Relaxed structures: FeAsO4

In FeAsO4, one Fe atom in 10 was replaced by Mn or Co. All runs used one cell of 60 atoms, in which the atoms and the lattice relaxed.

FeAsO4 (P-1), spin-polarized, relaxed in HSE06:
{"group": "P-1", "cell": {"a": 5.421, "b": 5.511, "c": 6.541, "alpha": 73.52, "beta": 86.75, "gamma": 66.63}, "sites": [["As", "2i", 0.1712, 0.1276, 0.728], ["Fe", "2i", 0.1938, 0.2572, 0.2041], ["O", "2i", 0.08, 0.3579, 0.8765], ["O", "2i", 0.0898, 0.9598, 0.2795], ["O", "2i", 0.2446, 0.2755, 0.4865], ["O", "2i", 0.4397, 0.852, 0.8585]]}

FeAsO4 (P-1), spin-polarized, relaxed in r2SCAN+rVV10:
{"group": "P-1", "cell": {"a": 5.184, "b": 5.228, "c": 6.461, "alpha": 70.6, "beta": 86.48, "gamma": 71.16}, "sites": [["As", "2i", 0.1648, 0.1357, 0.724], ["Fe", "2i", 0.2204, 0.2709, 0.1978], ["O", "2i", 0.0885, 0.3633, 0.8761], ["O", "2i", 0.1229, 0.9372, 0.3009], ["O", "2i", 0.272, 0.2978, 0.4815], ["O", "2i", 0.4069, 0.8332, 0.871]]}

Mn substituting for Fe in FeAsO4 (P-1), 1 in 10, spin-polarized, relaxed in HSE06:
60
Lattice="2.5434 6.9075 6.2183 -7.2155 -3.1703 6.2311 8.6694 -5.1065 -0.0129" pbc="T T T"
O 4.277 -1.614 0.76
O 6.66 -4.112 0.862
Fe 4.954 -3.417 1.265
As -1.095 -0.153 1.693
O 0.503 0.281 1.747
O 2.109 2.272 2.934
O -0.054 -2.763 3.013
O 5.379 -2.789 3.026
O -1.766 -0.46 3.192
O 3.695 -0.488 3.194
O -0.144 1.545 4.437
O -2.307 -3.514 4.466
O 3.118 -3.528 4.478
As -0.7 -3.054 4.519
As 4.732 -3.084 4.53
O 5.284 1.511 4.473
As 1.468 1.979 4.464
As 6.895 1.957 4.519
Fe 4.102 0.146 4.949
Fe -1.331 0.18 4.938
Fe 1.926 -4.873 4.975
Fe 9.523 0.133 4.953
O 0.197 -4.205 5.343
O 5.621 -4.246 5.346
O 2.37 0.833 5.283
O 7.79 0.798 5.331
O -0.637 -1.613 5.446
O 1.574 3.421 5.386
O 2.676 -6.699 5.517
O 4.795 -1.644 5.461
O 2.4 -4.762 6.986
O 4.615 0.244 7.003
O -0.804 0.285 6.979
O 1.353 5.3 6.981
O -3.777 -2.183 7.098
O 1.623 -2.157 7.093
O 3.789 2.832 7.105
O -1.635 2.889 7.115
Mn -5.516 -1.443 7.436
Fe -0.118 -1.512 7.481
Fe 5.316 -1.541 7.506
Fe 2.067 3.521 7.467
As -2.893 -3.336 7.916
As 2.503 -3.322 7.91
As -0.736 1.722 7.913
As 4.69 1.687 7.929
O 0.877 2.167 7.944
O -1.279 -2.886 7.972
O 4.121 -2.9 7.97
O 6.299 2.138 7.973
O 0.315 -0.895 9.245
O 5.742 -0.923 9.282
O 1.876 -3.636 9.417
O -1.367 1.414 9.423
O 4.066 1.378 9.444
O 3.503 -1.658 10.746
As 5.122 -1.246 10.792
Fe -0.931 2.025 11.189
O -2.661 2.689 11.599
O -0.254 0.226 11.681

Mn substituting for Fe in FeAsO4 (P-1), 1 in 10, spin-polarized, relaxed in PBEsol:
60
Lattice="2.442 6.903 6.2325 -7.0417 -3.0334 6.1423 8.5655 -5.172 -0.0362" pbc="T T T"
O 4.213 -1.672 0.731
O 6.663 -4.121 0.804
Fe 4.959 -3.447 1.231
As -1.027 -0.138 1.686
O 0.596 0.281 1.785
O 0.044 -2.674 2.946
O 2.139 2.335 2.911
O 5.377 -2.761 2.969
O 3.566 -0.566 3.209
O -1.764 -0.455 3.178
O -2.317 -3.394 4.324
O -0.23 1.63 4.339
O 3.018 -3.469 4.357
As -0.677 -2.972 4.441
O 5.098 1.52 4.387
As 1.415 2.025 4.43
As 4.663 -3.062 4.466
As 6.74 1.935 4.501
Fe 1.883 -4.837 4.908
Fe 3.977 0.14 4.936
Fe -1.349 0.237 4.901
Fe 9.316 0.088 4.954
O 5.498 -4.275 5.308
O 0.158 -4.177 5.293
O 7.583 0.733 5.35
O 2.252 0.823 5.281
O 2.743 -6.615 5.423
O 4.736 -1.624 5.44
O -0.607 -1.533 5.412
O 1.539 3.46 5.399
O 2.392 -4.746 6.898
O 4.546 0.227 6.941
O -0.767 0.329 6.901
O -3.638 -2.069 7.005
O 1.693 -2.096 6.994
O -1.542 2.977 7.05
O 1.311 5.305 6.951
O 3.795 2.871 7.058
Mn -5.323 -1.279 7.34
Fe 5.308 -1.534 7.436
Fe -0.038 -1.446 7.404
Fe 2.075 3.551 7.434
As -2.791 -3.265 7.848
As 2.521 -3.297 7.854
As 4.632 1.668 7.91
As -0.696 1.762 7.879
O 4.171 -2.919 7.959
O -1.151 -2.829 7.954
O 6.273 2.077 8.022
O 0.947 2.175 7.978
O 0.4 -0.777 9.144
O 5.733 -0.861 9.182
O 1.828 -3.606 9.355
O -1.398 1.443 9.379
O 3.933 1.351 9.415
O 3.4 -1.537 10.589
As 5.052 -1.175 10.692
Fe -0.97 2.111 11.122
O -2.694 2.766 11.55
O -0.235 0.34 11.616

Mn substituting for Fe in FeAsO4 (P-1), 1 in 10, spin-polarized, relaxed in r2SCAN:
60
Lattice="2.4002 6.875 6.2492 -6.9429 -2.936 6.073 8.5668 -5.2298 -0.0069" pbc="T T T"
O 6.695 -4.163 0.819
O 4.182 -1.695 0.764
Fe 4.992 -3.458 1.234
As -1.025 -0.123 1.677
O 0.587 0.265 1.791
O 0.116 -2.655 2.935
O 2.154 2.319 2.935
O 5.418 -2.787 2.987
O 3.54 -0.582 3.205
O -1.77 -0.429 3.152
O -2.238 -3.341 4.285
O -0.208 1.645 4.332
O 3.067 -3.466 4.351
As -0.609 -2.942 4.413
O 5.09 1.49 4.406
As 1.426 2.019 4.434
As 4.702 -3.08 4.468
As 6.722 1.881 4.53
Fe 1.921 -4.838 4.889
Fe 3.96 0.103 4.948
Fe -1.338 0.248 4.887
Fe 9.268 0.001 4.995
O 5.51 -4.292 5.315
O 0.199 -4.147 5.269
O 2.237 0.819 5.289
O 2.835 -6.599 5.378
O 4.782 -1.65 5.423
O -0.53 -1.511 5.367
O 7.536 0.679 5.381
O 1.549 3.449 5.385
O 2.434 -4.72 6.89
O -3.515 -1.996 6.943
O -0.758 0.363 6.894
O 1.771 -2.075 6.966
O 4.529 0.215 6.959
O -1.496 3.002 7.019
O 1.259 5.302 6.976
O 3.811 2.85 7.055
Mn -5.207 -1.184 7.275
Fe 5.355 -1.534 7.427
Fe 0.039 -1.399 7.367
Fe 2.092 3.561 7.425
As 2.568 -3.279 7.826
As -2.708 -3.197 7.793
O 4.208 -2.921 7.945
O -1.076 -2.793 7.914
As 4.622 1.649 7.91
As -0.678 1.789 7.854
O 6.252 2.036 8.034
O 0.955 2.179 7.962
O 0.485 -0.742 9.12
O 5.79 -0.873 9.187
O 1.873 -3.576 9.313
O -1.385 1.481 9.338
O 3.918 1.341 9.399
O 3.465 -1.525 10.569
As 5.105 -1.178 10.68
Fe -0.946 2.134 11.095
O -2.666 2.826 11.514
O -0.145 0.375 11.558

Mn substituting for Fe in FeAsO4 (P-1), 1 in 10, spin-polarized, relaxed in r2SCAN+rVV10:
60
Lattice="2.2443 6.7989 6.2786 -6.6227 -2.6184 5.8384 8.4939 -5.3696 0.0232" pbc="T T T"
O 6.757 -4.219 0.776
O 4.075 -1.785 0.796
Fe 5.07 -3.472 1.196
As -0.971 -0.071 1.643
As 4.141 -0.357 1.754
O 0.646 0.261 1.82
O 0.33 -2.535 2.832
O 5.498 -2.796 2.948
O 2.201 2.324 2.934
O -1.781 -0.363 3.086
O 3.39 -0.664 3.213
O -2.094 -3.147 4.085
O 3.085 -3.414 4.223
O -0.234 1.717 4.228
As -0.457 -2.809 4.28
As 4.726 -3.081 4.401
O 4.933 1.422 4.367
As 1.407 2.033 4.398
As 6.572 1.754 4.56
Fe 1.962 -4.793 4.787
Fe -1.336 0.314 4.815
Fe 3.829 0.031 4.948
Fe 9.018 -0.204 5.06
O 3.057 -6.458 5.193
O 0.262 -4.047 5.174
O -0.364 -1.379 5.232
O 5.454 -4.322 5.284
O 2.128 0.801 5.293
O 4.821 -1.651 5.354
O 1.539 3.459 5.353
O 7.301 0.522 5.45
O -3.208 -1.741 6.708
O 2.537 -4.641 6.765
O 1.964 -1.967 6.785
O -0.705 0.463 6.785
O 4.457 0.183 6.917
O -1.343 3.131 6.874
Mn -4.848 -0.851 7.033
O 3.839 2.85 6.976
O 1.137 5.277 6.974
Fe 0.254 -1.231 7.195
Fe 5.453 -1.495 7.316
Fe 2.139 3.61 7.353
As 2.684 -3.192 7.69
As -0.609 1.887 7.746
O -0.844 -2.623 7.775
O 4.328 -2.886 7.873
As 4.563 1.615 7.867
O 1.031 2.217 7.924
O 6.199 1.942 8.062
O 0.716 -0.568 8.942
O 1.924 -3.465 9.149
O 5.899 -0.831 9.069
O -1.379 1.589 9.2
O 3.795 1.319 9.325
O 3.508 -1.408 10.361
As 5.154 -1.116 10.536
Fe -0.934 2.247 10.954
O 0.043 0.563 11.352
O -2.632 2.996 11.378

Co substituting for Fe in FeAsO4 (P-1), 1 in 10, spin-polarized, relaxed in HSE06:
60
Lattice="2.5713 6.9021 6.2604 -7.2258 -3.1841 6.2629 8.6427 -5.053 -0.0195" pbc="T T T"
O 4.226 -1.573 0.764
O 6.641 -4.025 0.859
Fe 4.915 -3.377 1.264
As -1.076 -0.103 1.7
O 0.508 0.405 1.816
O -0.071 -2.758 3.042
O 5.326 -2.749 3.03
O 2.121 2.327 3.033
O -1.727 -0.427 3.201
O 3.659 -0.431 3.208
O -2.32 -3.5 4.512
O 3.095 -3.523 4.499
As 4.703 -3.063 4.543
O 5.291 1.528 4.498
O -0.132 1.563 4.519
As 1.484 2 4.534
As 6.9 1.983 4.55
As -0.707 -3.055 4.551
Fe 1.91 -4.885 4.977
Fe -1.302 0.184 4.968
Fe 4.096 0.177 4.984
Fe 9.524 0.171 4.969
O 0.186 -4.214 5.37
O 5.611 -4.214 5.352
O 2.374 0.844 5.364
O 7.8 0.837 5.374
O 2.577 -6.681 5.477
O -0.634 -1.614 5.48
O 4.764 -1.624 5.476
O 1.558 3.435 5.485
O 2.446 -4.795 7.025
O -0.775 0.281 7.025
O 4.623 0.271 7.024
O 1.458 5.357 7.024
O -3.828 -2.156 7.149
O 1.605 -2.208 7.136
O -1.623 2.87 7.138
O 3.806 2.867 7.14
Co -5.486 -1.494 7.509
Fe -0.108 -1.514 7.529
Fe 5.295 -1.528 7.525
Fe 2.084 3.543 7.528
As 2.506 -3.355 7.964
As -2.924 -3.331 7.968
O -1.324 -2.858 7.998
O 4.114 -2.894 8.005
As -0.715 1.723 7.952
As 4.698 1.709 7.958
O 0.891 2.186 8.009
O 6.309 2.157 8.004
O 0.308 -0.906 9.301
O 5.728 -0.908 9.289
O 1.854 -3.635 9.469
O -1.35 1.419 9.462
O 4.062 1.406 9.467
O 3.474 -1.655 10.724
As 5.083 -1.209 10.795
Fe -0.936 2.034 11.226
O -2.662 2.69 11.633
O -0.266 0.243 11.741

Co substituting for Fe in FeAsO4 (P-1), 1 in 10, spin-polarized, relaxed in PBEsol:
60
Lattice="2.4781 6.9164 6.2622 -7.0643 -3.0733 6.1772 8.5225 -5.1077 -0.0512" pbc="T T T"
O 4.177 -1.624 0.722
O 6.636 -4.034 0.795
Fe 4.914 -3.404 1.223
As -1.006 -0.104 1.699
O 0.594 0.396 1.944
O 0.014 -2.681 2.972
O 5.314 -2.712 2.965
O 2.11 2.405 2.999
O 3.538 -0.481 3.199
O -1.743 -0.438 3.185
O 2.975 -3.457 4.352
O -2.338 -3.401 4.364
O 5.093 1.563 4.401
O -0.243 1.653 4.433
As -0.696 -2.983 4.471
As 4.614 -3.031 4.468
As 1.408 2.047 4.491
As 6.733 1.983 4.519
Fe 1.862 -4.847 4.903
Fe 9.297 0.136 4.941
Fe -1.334 0.232 4.928
Fe 3.967 0.183 4.949
O 0.145 -4.191 5.319
O 5.463 -4.237 5.305
O 2.247 0.837 5.343
O 2.552 -6.628 5.41
O 4.679 -1.595 5.445
O -0.623 -1.545 5.444
O 7.578 0.784 5.372
O 1.494 3.476 5.491
O 2.467 -4.759 6.893
O -0.75 0.319 6.941
O 4.553 0.271 6.945
O -3.661 -2.053 7.027
O 1.676 -2.127 7.03
O 1.436 5.376 6.974
O 3.804 2.916 7.075
O -1.529 2.964 7.071
Fe -0.037 -1.454 7.445
Fe 5.273 -1.504 7.448
Co -5.313 -1.381 7.417
Fe 2.083 3.575 7.482
As -2.809 -3.272 7.881
As 2.523 -3.324 7.886
As 4.64 1.707 7.921
As -0.676 1.759 7.909
O 4.161 -2.896 7.995
O -1.179 -2.831 7.983
O 6.282 2.117 8.034
O 0.96 2.188 8.03
O 0.375 -0.79 9.193
O 5.695 -0.825 9.189
O 1.792 -3.614 9.379
O 3.928 1.401 9.421
O -1.385 1.45 9.41
O 3.335 -1.555 10.533
As 4.972 -1.137 10.682
Fe -0.982 2.122 11.151
O -2.705 2.766 11.579
O -0.264 0.351 11.666

Co substituting for Fe in FeAsO4 (P-1), 1 in 10, spin-polarized, relaxed in r2SCAN:
60
Lattice="2.4371 6.8863 6.28 -6.9723 -2.9778 6.1138 8.5293 -5.1641 -0.023" pbc="T T T"
O 6.667 -4.072 0.808
O 4.146 -1.64 0.755
Fe 4.944 -3.412 1.228
As -1.014 -0.088 1.687
O 0.585 0.376 1.904
O 0.084 -2.656 2.965
O 5.356 -2.736 2.984
O 2.131 2.373 3.022
O 3.512 -0.503 3.2
O -1.747 -0.411 3.159
O -2.263 -3.343 4.331
O 3.027 -3.452 4.35
As -0.63 -2.953 4.447
O 5.091 1.531 4.419
O -0.216 1.662 4.419
As 4.655 -3.049 4.471
As 6.72 1.929 4.547
As 1.424 2.036 4.499
Fe 1.901 -4.846 4.892
Fe -1.322 0.244 4.917
Fe 3.954 0.149 4.965
Fe 9.259 0.052 4.984
O 5.48 -4.252 5.312
O 0.182 -4.16 5.298
O 2.667 -6.614 5.366
O 4.731 -1.62 5.431
O -0.548 -1.523 5.404
O 7.539 0.732 5.402
O 2.234 0.828 5.355
O 1.514 3.459 5.478
O 2.499 -4.739 6.898
O -0.74 0.355 6.937
O 1.749 -2.113 7.007
O -3.561 -1.98 6.982
O 4.54 0.259 6.967
O -1.486 2.989 7.047
O 1.375 5.369 7
O 3.819 2.894 7.078
Fe 5.321 -1.508 7.442
Fe 0.038 -1.408 7.413
Co -5.212 -1.293 7.359
Fe 2.1 3.582 7.48
As -2.739 -3.204 7.837
As 2.57 -3.31 7.866
O -1.119 -2.785 7.945
As 4.629 1.686 7.928
As -0.661 1.787 7.89
O 4.198 -2.905 7.981
O 0.965 2.192 8.022
O 6.261 2.077 8.051
O 0.459 -0.755 9.175
O 5.754 -0.845 9.197
O 1.839 -3.59 9.344
O 3.915 1.386 9.411
O -1.373 1.485 9.374
O 3.403 -1.54 10.523
As 5.031 -1.145 10.676
Fe -0.958 2.145 11.128
O -2.681 2.815 11.549
O -0.178 0.384 11.616

Co substituting for Fe in FeAsO4 (P-1), 1 in 10, spin-polarized, relaxed in r2SCAN+rVV10:
60
Lattice="2.2831 6.8195 6.2989 -6.6802 -2.6922 5.9096 8.4504 -5.2936 -0.0067" pbc="T T T"
O 6.717 -4.126 0.767
O 4.057 -1.718 0.771
Fe 5.008 -3.426 1.189
As -0.969 -0.053 1.657
O 0.638 0.352 1.936
O 5.422 -2.739 2.94
O 0.269 -2.533 2.868
O 2.15 2.375 3.013
O -1.761 -0.366 3.1
O 3.379 -0.586 3.195
O -2.142 -3.161 4.141
O 3.025 -3.389 4.216
As -0.502 -2.826 4.321
O -0.262 1.727 4.318
As 4.661 -3.044 4.399
O 4.925 1.478 4.369
As 1.386 2.043 4.462
As 6.562 1.819 4.558
Fe 1.933 -4.796 4.795
Fe -1.336 0.301 4.854
Fe 9.003 -0.139 5.023
Fe 3.823 0.084 4.953
O 2.847 -6.504 5.215
O 0.229 -4.067 5.201
O 5.403 -4.285 5.268
O -0.408 -1.404 5.286
O 2.115 0.8 5.345
O 4.756 -1.621 5.363
O 7.298 0.583 5.44
O 1.489 3.459 5.446
O 2.586 -4.654 6.762
O 1.925 -1.999 6.847
O -3.268 -1.746 6.772
O -0.705 0.447 6.836
O 4.459 0.231 6.918
O -1.344 3.115 6.926
O 3.833 2.893 7.005
O 1.243 5.345 6.983
Co -4.903 -1.017 7.154
Fe 5.396 -1.471 7.336
Fe 0.229 -1.254 7.255
Fe 2.127 3.618 7.408
As 2.669 -3.229 7.733
As -2.525 -3.002 7.655
O -0.897 -2.639 7.829
As -0.606 1.872 7.795
O 4.304 -2.876 7.91
As 4.562 1.652 7.884
O 1.028 2.217 7.991
O 6.2 1.988 8.069
O 0.652 -0.586 9.011
O 5.826 -0.799 9.089
O 1.881 -3.507 9.181
O 3.79 1.359 9.338
O -1.38 1.578 9.25
O 3.411 -1.437 10.322
As 5.043 -1.095 10.538
Fe -0.96 2.252 10.998
O -0.025 0.552 11.429
O -2.667 2.961 11.422
